Relaxed structures from a DFT study of C on Sc's site in ScAl7N8 (Cm)

They can include metastable forms and reference structures, such as a clean host or a free molecule. Learned potentials proposed many of the starting structures, and made any amorphous part.

A periodic cell (Al56CN64Sc7, atomic moments summing to 0.6 μB), relaxed in r2SCAN:
128
Lattice="-10.0372 -6.3218 -0.0035 10.0372 -6.3218 0.0035 0.0141 -6.3218 10.9645" pbc="T T T"
N -2.933 -9.523 0.008
N 1.965 -9.509 0.014
Sc 5.023 -9.46 0.001
Al -5.13 -6.322 0.021
N -3.009 -6.322 0.027
Sc -0.08 -6.322 0.018
N 2.005 -6.322 0.002
Al 4.945 -6.323 0.035
N 6.847 -6.322 0.024
C 9.694 -6.322 0.016
Sc 5.022 -3.184 0.001
N -2.933 -3.121 0.008
N 1.965 -3.136 0.015
N -0.571 -11.363 0.764
N -0.571 -1.282 0.765
Al -2.51 -11.124 0.91
Al 2.578 -11.104 0.923
Al -7.459 -7.862 0.92
Al -2.481 -7.936 0.942
Al 2.497 -7.904 0.943
Al 7.527 -7.843 0.914
Al -2.481 -4.708 0.942
Al 2.497 -4.74 0.943
N -0.579 -8.097 0.968
N -5.549 -7.859 1.007
N 4.376 -7.816 0.998
N -5.549 -4.785 1.007
N 4.376 -4.829 0.998
N -0.579 -4.547 0.969
N -3.087 -11.089 2.734
Al 0.047 -11.139 2.661
N 1.94 -11.059 2.732
Al 0.027 -7.954 2.732
N -8.097 -7.908 2.729
Al 5.025 -7.884 2.745
N 6.95 -7.878 2.738
Al -9.99 -7.828 2.658
Al 5.025 -4.76 2.744
Al 0.027 -4.691 2.733
Al -4.964 -7.892 2.755
N -3.056 -7.894 2.768
N 1.924 -7.921 2.765
Al -4.964 -4.752 2.755
N -3.056 -4.751 2.768
N 1.924 -4.723 2.765
N -0.617 -9.563 3.469
N -5.629 -6.322 3.541
N -0.617 -3.081 3.47
Al 2.525 -12.644 3.623
Al -2.503 -9.504 3.618
Al 7.535 -9.463 3.622
Al 2.493 -6.322 3.644
N 4.382 -6.322 3.552
Al -2.445 -12.644 3.653
N -0.53 -12.644 3.651
Al -7.47 -9.474 3.652
N -5.541 -9.483 3.67
Al 2.567 -9.493 3.655
N 4.496 -9.483 3.674
Al -2.432 -6.322 3.667
N -0.512 -6.322 3.672
N -2.948 -12.644 5.479
Al 0.051 -12.644 5.495
N 2 -12.644 5.486
Sc 5.014 -12.644 5.484
N -8.003 -9.484 5.476
Al -4.971 -9.48 5.507
N -2.995 -9.475 5.495
Sc -0.042 -9.458 5.468
N 2.034 -9.482 5.48
Al 5.067 -9.486 5.51
N 7.042 -9.491 5.498
N -2.943 -6.322 5.493
N 1.99 -6.322 5.507
Sc 5.007 -6.322 5.488
Sc -0.042 -3.187 5.469
Al 0.048 -6.322 5.556
Al -2.45 -14.209 6.426
Al 2.546 -14.244 6.425
Al -2.449 -11.079 6.427
Al -7.491 -11.045 6.434
Al 2.546 -11.043 6.425
Al 2.546 -7.921 6.437
N -0.562 -14.139 6.457
N -0.562 -11.148 6.457
Al 7.579 -11.092 6.461
N -5.6 -10.959 6.463
N 4.438 -10.967 6.473
N -5.599 -7.999 6.469
N 4.438 -8.007 6.466
Al -2.458 -7.874 6.457
N -0.571 -7.778 6.578
N -0.571 -4.866 6.578
N -3.057 -14.252 8.234
Al 0.035 -14.215 8.231
N 1.938 -14.221 8.237
N -8.091 -11.09 8.249
Al 0.035 -11.073 8.231
N 1.938 -11.067 8.237
Al 5.037 -11.051 8.239
Al -4.969 -11.041 8.219
N -3.057 -11.035 8.235
Al -5 -7.915 8.235
Al 5.069 -7.925 8.222
N 6.962 -11.07 8.265
N -3.075 -7.895 8.261
N 1.947 -7.876 8.252
Al 0.056 -17.432 8.358
Al 0.056 -7.855 8.358
N -0.619 -12.644 9.026
N -5.637 -9.486 9.026
N 4.4 -9.48 9.03
Al -2.43 -15.814 9.143
N -0.521 -15.813 9.146
Al 2.517 -15.816 9.129
N -5.486 -12.644 9.089
Al -2.52 -12.644 9.133
Al 2.543 -12.644 9.139
N 4.457 -12.644 9.142
Al -2.429 -9.473 9.143
N -0.521 -9.474 9.146
Al 2.517 -9.472 9.13
Al -7.423 -12.644 9.163
Al 7.486 -12.644 9.212
N -0.594 -6.322 9.491
Al 0.048 -15.923 10.954
N -7.674 -12.644 10.954
Al 0.048 -9.365 10.955

A periodic cell (Al28CN32Sc3, charge +1), relaxed in HSE06:
64
Lattice="-5.0116 6.3218 5.4805 5.0116 6.3218 -5.4805 -5.0257 6.3218 -5.484" pbc="T T T"
Al 0.04 11.145 -8.265
N -0.607 9.568 -7.466
Al -2.499 9.523 -7.347
Al -2.459 12.653 -7.301
N -0.532 12.651 -7.265
C -4.959 6.333 -5.471
N -3.392 6.332 -5.476
Al -0.015 6.332 -5.471
N 1.887 6.33 -5.467
Al -4.963 9.413 -5.503
N 2.059 9.449 -5.46
N -3.025 9.507 -5.478
Sc -0.044 9.51 -5.476
N -2.99 12.651 -5.476
N -3.022 15.798 -5.477
Al -4.961 15.893 -5.501
N -5.463 7.61 -4.726
N -5.462 17.696 -4.725
Al 2.579 7.844 -4.59
N -0.684 7.81 -4.539
Al -2.577 7.892 -4.549
N -5.582 10.89 -4.502
Al -2.476 11.104 -4.507
Al -2.475 14.198 -4.509
N -5.582 14.415 -4.501
N -0.575 11.182 -4.393
Al 0.019 4.781 -2.774
N 1.959 4.778 -2.775
Al -4.973 7.837 -2.784
Al 0.017 7.879 -2.773
N 1.957 7.884 -2.774
N -3.083 4.742 -2.721
N -3.085 7.918 -2.719
Al -4.991 11.035 -2.725
N -3.056 11.087 -2.683
N -3.057 14.219 -2.686
Al -4.992 14.269 -2.723
Al 0.052 11.092 -2.619
N -5.617 9.415 -1.985
N -0.6 6.329 -1.924
Al -7.509 9.459 -1.866
Al -2.442 3.173 -1.814
N -0.522 3.191 -1.829
Al -2.49 6.33 -1.835
Al -2.439 9.487 -1.816
N -0.518 9.471 -1.828
Al -7.557 12.652 -1.82
N -5.624 12.651 -1.819
Al -2.471 12.653 -1.744
N -0.46 12.654 -1.467
N -2.993 6.331 0.039
Sc -0.041 6.331 0.032
Sc -5.053 9.471 0.007
N -2.95 9.533 0.017
Al -4.965 6.33 0.081
Al -7.588 11.093 0.93
Al -2.43 11.138 0.89
N -5.694 11.173 0.94
Al -2.452 4.7 0.959
Al -2.452 7.961 0.96
N -5.587 7.799 1.087
N -3.068 4.745 2.773
N -3.068 7.914 2.773
Al -4.96 7.894 2.86

A periodic cell (Al28CN32Sc3, net moment 1 μB), relaxed in HSE06:
64
Lattice="-5.0116 6.3218 5.4805 5.0116 6.3218 -5.4805 -5.0257 6.3218 -5.484" pbc="T T T"
Al 0.045 11.12 -8.206
N -0.632 9.543 -7.455
Al -2.522 9.507 -7.352
Al -2.522 15.797 -7.352
Al -2.457 12.652 -7.303
N -0.537 12.653 -7.267
Al -0.001 6.331 -5.486
Al -4.974 9.375 -5.51
N 2.099 9.425 -5.468
N -3.046 9.475 -5.485
Sc -0.006 9.466 -5.5
N -2.998 12.652 -5.486
N -3.045 15.83 -5.485
Al -4.973 15.93 -5.51
N -3.361 6.331 -5.313
C -4.773 6.331 -4.909
N -5.436 7.619 -4.6
Al 2.61 7.821 -4.593
N -5.436 17.687 -4.6
N -0.659 7.799 -4.524
Al -2.537 7.906 -4.505
N -5.594 10.885 -4.526
Al -2.483 11.083 -4.543
N -0.586 11.13 -4.53
Al -2.483 14.221 -4.543
N -5.593 14.42 -4.525
Al 0.027 4.775 -2.763
N 1.96 4.782 -2.776
Al 0.027 7.887 -2.763
N 1.96 7.879 -2.776
N -3.074 4.731 -2.683
Al -4.966 7.864 -2.726
N -3.074 7.931 -2.684
Al -5.02 11.037 -2.743
N -3.108 11.062 -2.73
Al -0.003 11.125 -2.724
N -3.107 14.243 -2.731
Al -5.02 14.268 -2.743
N -5.644 9.44 -1.974
N -0.617 12.652 -1.971
N -0.515 3.172 -1.852
N -0.596 6.331 -1.922
N -0.515 9.489 -1.851
Al -2.426 3.144 -1.826
Al -2.485 6.331 -1.824
Al -2.426 9.517 -1.826
Al -7.646 12.652 -1.806
N -5.67 12.652 -1.821
Al -2.437 12.652 -1.848
Al -4.98 6.331 0.05
N -2.995 6.33 0.038
Sc -0.041 6.331 0.027
Sc -5.017 9.517 -0.02
N -2.912 9.559 0.013
N -3.1 12.653 -0.029
Al -2.401 11.162 0.887
Al -2.458 4.692 0.951
N -5.598 7.853 0.95
Al -2.458 7.969 0.951
Al -7.549 11.077 0.976
N -5.671 11.184 0.956
N -3.092 4.744 2.751
Al -5.014 7.858 2.756
N -3.092 7.918 2.75

A periodic cell (Al28CN32Sc3, charge -1), relaxed in HSE06:
64
Lattice="-5.0116 6.3218 5.4805 5.0116 6.3218 -5.4805 -5.0257 6.3218 -5.484" pbc="T T T"
Al 0.027 11.173 -8.296
N -0.614 9.588 -7.464
Al -2.507 9.53 -7.335
Al -2.451 12.668 -7.307
N -0.536 12.68 -7.249
Al -4.921 15.97 -5.573
Al -0.003 6.342 -5.466
N -3.04 9.517 -5.478
Sc -0.079 9.491 -5.464
N 2.007 9.503 -5.489
N -2.958 12.648 -5.47
N -2.976 15.755 -5.458
N 1.904 6.373 -5.445
Al -5.014 9.495 -5.425
N -5.492 17.592 -4.697
Al -2.718 7.84 -4.578
N -0.765 7.778 -4.554
Al 2.635 7.928 -4.553
N -5.586 8.065 -4.47
N -5.592 11.049 -4.494
Al -2.464 11.096 -4.496
Al -2.449 14.186 -4.49
N -5.569 14.438 -4.517
N -0.567 11.151 -4.385
N 1.96 4.784 -2.771
Al -5.029 7.939 -2.758
Al -0.033 7.863 -2.798
N -3.088 4.749 -2.742
Al 0.024 4.775 -2.747
N -3.125 7.913 -2.713
N 1.905 7.895 -2.744
Al -5 11.076 -2.715
N -3.074 11.091 -2.682
N -3.054 14.222 -2.679
Al -4.986 14.299 -2.741
Al 0.085 11.051 -2.542
N -0.63 6.317 -1.935
N -0.58 9.402 -1.865
Al -7.502 9.472 -1.854
N -5.617 9.512 -1.876
Al -2.448 3.184 -1.813
N -0.524 3.197 -1.81
Al -2.519 6.338 -1.842
Al -2.47 9.477 -1.827
Al -7.503 12.626 -1.841
N -5.591 12.69 -1.819
Al -2.447 12.651 -1.728
N -0.494 12.6 -1.562
C 0.319 11.848 -0.442
N -8.337 12.494 -0.084
N -3.011 6.359 0.033
Sc -0.006 6.396 0.001
N -2.954 9.544 0.022
Al -4.975 6.316 0.103
Sc -5.036 9.459 0.06
Al -2.458 4.73 0.937
Al -7.524 11.055 0.92
Al -2.403 11.16 0.885
Al -2.433 7.978 0.959
N -5.642 11.171 0.964
N -5.575 7.778 1.131
N -3.032 4.738 2.735
N -3.056 7.91 2.784
Al -4.958 7.857 2.92

A periodic cell (Al28CN32Sc3, charge +1), relaxed in DD-RSH-CAM:
64
Lattice="-5.0116 6.3218 5.4805 5.0116 6.3218 -5.4805 -5.0257 6.3218 -5.484" pbc="T T T"
Al 0.042 11.147 -8.263
N -0.608 9.57 -7.467
Al -2.499 9.524 -7.349
Al -2.456 12.653 -7.301
N -0.532 12.651 -7.262
C -4.961 6.333 -5.47
N -3.394 6.332 -5.476
Al -0.019 6.332 -5.469
N 1.882 6.329 -5.467
Al -4.961 9.414 -5.506
N 2.062 9.448 -5.46
N -3.023 9.508 -5.478
Sc -0.042 9.508 -5.475
N -2.987 12.65 -5.475
N -3.02 15.797 -5.477
Al -4.959 15.893 -5.503
N -5.465 7.61 -4.725
N -5.463 17.696 -4.725
Al 2.577 7.84 -4.592
N -0.688 7.809 -4.539
Al -2.58 7.893 -4.547
N -5.582 10.89 -4.503
Al -2.473 11.105 -4.505
Al -2.473 14.197 -4.507
N -5.581 14.416 -4.502
N -0.574 11.182 -4.39
Al 0.017 4.783 -2.776
N 1.958 4.779 -2.775
Al -4.971 7.834 -2.782
Al 0.015 7.876 -2.774
N 1.956 7.882 -2.775
N -3.083 4.742 -2.72
N -3.086 7.919 -2.718
Al -4.992 11.032 -2.727
N -3.056 11.086 -2.682
N -3.057 14.219 -2.685
Al -4.994 14.272 -2.725
Al 0.055 11.089 -2.617
N -5.617 9.413 -1.986
N -0.602 6.329 -1.926
Al -7.508 9.458 -1.868
Al -2.44 3.172 -1.813
N -0.522 3.192 -1.83
Al -2.491 6.33 -1.836
Al -2.436 9.488 -1.816
N -0.517 9.47 -1.829
Al -7.559 12.652 -1.823
N -5.627 12.651 -1.82
Al -2.475 12.653 -1.74
N -0.461 12.654 -1.467
N -2.991 6.331 0.039
Sc -0.038 6.331 0.028
Sc -5.051 9.472 0.008
N -2.947 9.535 0.017
Al -4.965 6.33 0.087
Al -7.59 11.092 0.931
Al -2.432 11.142 0.888
N -5.698 11.174 0.94
Al -2.449 4.698 0.959
Al -2.449 7.963 0.96
N -5.586 7.799 1.089
N -3.068 4.743 2.772
N -3.068 7.916 2.772
Al -4.957 7.896 2.862

A periodic cell (Al28CN32Sc3, net moment 1 μB), relaxed in DD-RSH-CAM:
64
Lattice="-5.0116 6.3218 5.4805 5.0116 6.3218 -5.4805 -5.0257 6.3218 -5.484" pbc="T T T"
Al 0.047 11.121 -8.203
N -0.633 9.544 -7.455
Al -2.522 9.507 -7.353
Al -2.522 15.797 -7.353
Al -2.455 12.652 -7.303
N -0.537 12.653 -7.265
Al -0.003 6.331 -5.483
Al -4.971 9.374 -5.511
N 2.101 9.422 -5.468
N -3.044 9.474 -5.485
Sc -0.006 9.465 -5.499
N -2.996 12.652 -5.486
N -3.043 15.831 -5.485
Al -4.97 15.931 -5.51
N -3.361 6.331 -5.307
C -4.774 6.331 -4.906
N -5.436 7.619 -4.593
Al 2.609 7.817 -4.594
N -5.435 17.687 -4.593
N -0.662 7.798 -4.524
Al -2.539 7.907 -4.501
N -5.594 10.885 -4.527
Al -2.48 11.083 -4.543
N -0.586 11.131 -4.531
Al -2.48 14.22 -4.544
N -5.594 14.421 -4.526
Al 0.026 4.776 -2.764
N 1.959 4.782 -2.775
Al 0.026 7.886 -2.764
N 1.959 7.879 -2.776
N -3.075 4.73 -2.681
Al -4.965 7.862 -2.722
N -3.074 7.931 -2.681
Al -5.02 11.033 -2.746
N -3.109 11.061 -2.732
Al -0.004 11.125 -2.727
N -3.108 14.244 -2.732
Al -5.02 14.272 -2.745
N -5.645 9.439 -1.974
N -0.623 12.652 -1.983
N -0.515 3.171 -1.852
N -0.598 6.331 -1.924
N -0.515 9.49 -1.851
Al -2.44 12.652 -1.851
Al -2.424 3.144 -1.826
Al -2.485 6.331 -1.824
Al -2.424 9.517 -1.826
Al -7.647 12.652 -1.81
N -5.67 12.652 -1.821
N -2.993 6.33 0.039
Sc -0.038 6.331 0.024
Sc -5.017 9.518 -0.019
N -2.91 9.561 0.013
N -3.103 12.653 -0.031
Al -4.981 6.331 0.052
N -5.598 7.853 0.949
Al -2.402 11.166 0.887
Al -2.456 4.689 0.951
Al -2.456 7.972 0.95
Al -7.55 11.077 0.979
N -5.674 11.184 0.956
N -3.094 4.743 2.749
N -3.093 7.918 2.749
Al -5.015 7.858 2.754

A periodic cell (Al28CN32Sc3, charge -1), relaxed in DD-RSH-CAM:
64
Lattice="-5.0116 6.3218 5.4805 5.0116 6.3218 -5.4805 -5.0257 6.3218 -5.484" pbc="T T T"
Al 0.03 11.173 -8.297
N -0.619 9.588 -7.468
Al -2.51 9.528 -7.336
Al -2.452 12.671 -7.301
N -0.54 12.681 -7.255
Al -4.921 15.967 -5.574
Al -0.003 6.34 -5.463
N -3.042 9.517 -5.478
Sc -0.078 9.496 -5.467
N 2.011 9.507 -5.485
N -2.956 12.645 -5.463
N -2.977 15.757 -5.458
N 1.905 6.371 -5.444
Al -5.016 9.493 -5.423
N -5.496 17.583 -4.7
Al -2.708 7.843 -4.58
N -0.755 7.779 -4.552
Al 2.633 7.93 -4.552
N -5.594 8.076 -4.461
N -5.589 11.047 -4.492
Al -2.459 11.092 -4.493
Al -2.451 14.188 -4.491
N -5.573 14.436 -4.515
N -0.565 11.157 -4.385
Al 0.022 4.773 -2.75
N 1.959 4.786 -2.764
Al -5.024 7.942 -2.758
Al -0.031 7.859 -2.793
N -3.088 4.75 -2.744
N -3.122 7.913 -2.717
N 1.908 7.897 -2.741
Al -4.998 11.076 -2.715
N -3.07 11.091 -2.68
N -3.054 14.223 -2.68
Al -4.988 14.3 -2.742
Al 0.091 11.049 -2.543
N -0.632 6.314 -1.937
N -0.576 9.402 -1.867
Al -7.498 9.474 -1.852
N -5.615 9.513 -1.878
Al -2.452 3.184 -1.811
N -0.53 3.197 -1.808
Al -2.52 6.339 -1.844
Al -2.464 9.475 -1.828
Al -7.504 12.622 -1.842
N -5.592 12.689 -1.817
Al -2.448 12.652 -1.725
N -0.491 12.594 -1.567
C 0.319 11.839 -0.444
N -8.342 12.493 -0.088
N -3.012 6.361 0.029
Sc -0.006 6.398 0.002
N -2.952 9.544 0.02
Al -4.976 6.318 0.1
Sc -5.036 9.461 0.063
Al -2.452 4.735 0.936
Al -7.53 11.056 0.917
Al -2.407 11.16 0.887
Al -2.435 7.979 0.958
N -5.649 11.172 0.965
N -5.579 7.775 1.129
N -3.029 4.736 2.731
N -3.057 7.907 2.784
Al -4.958 7.86 2.918
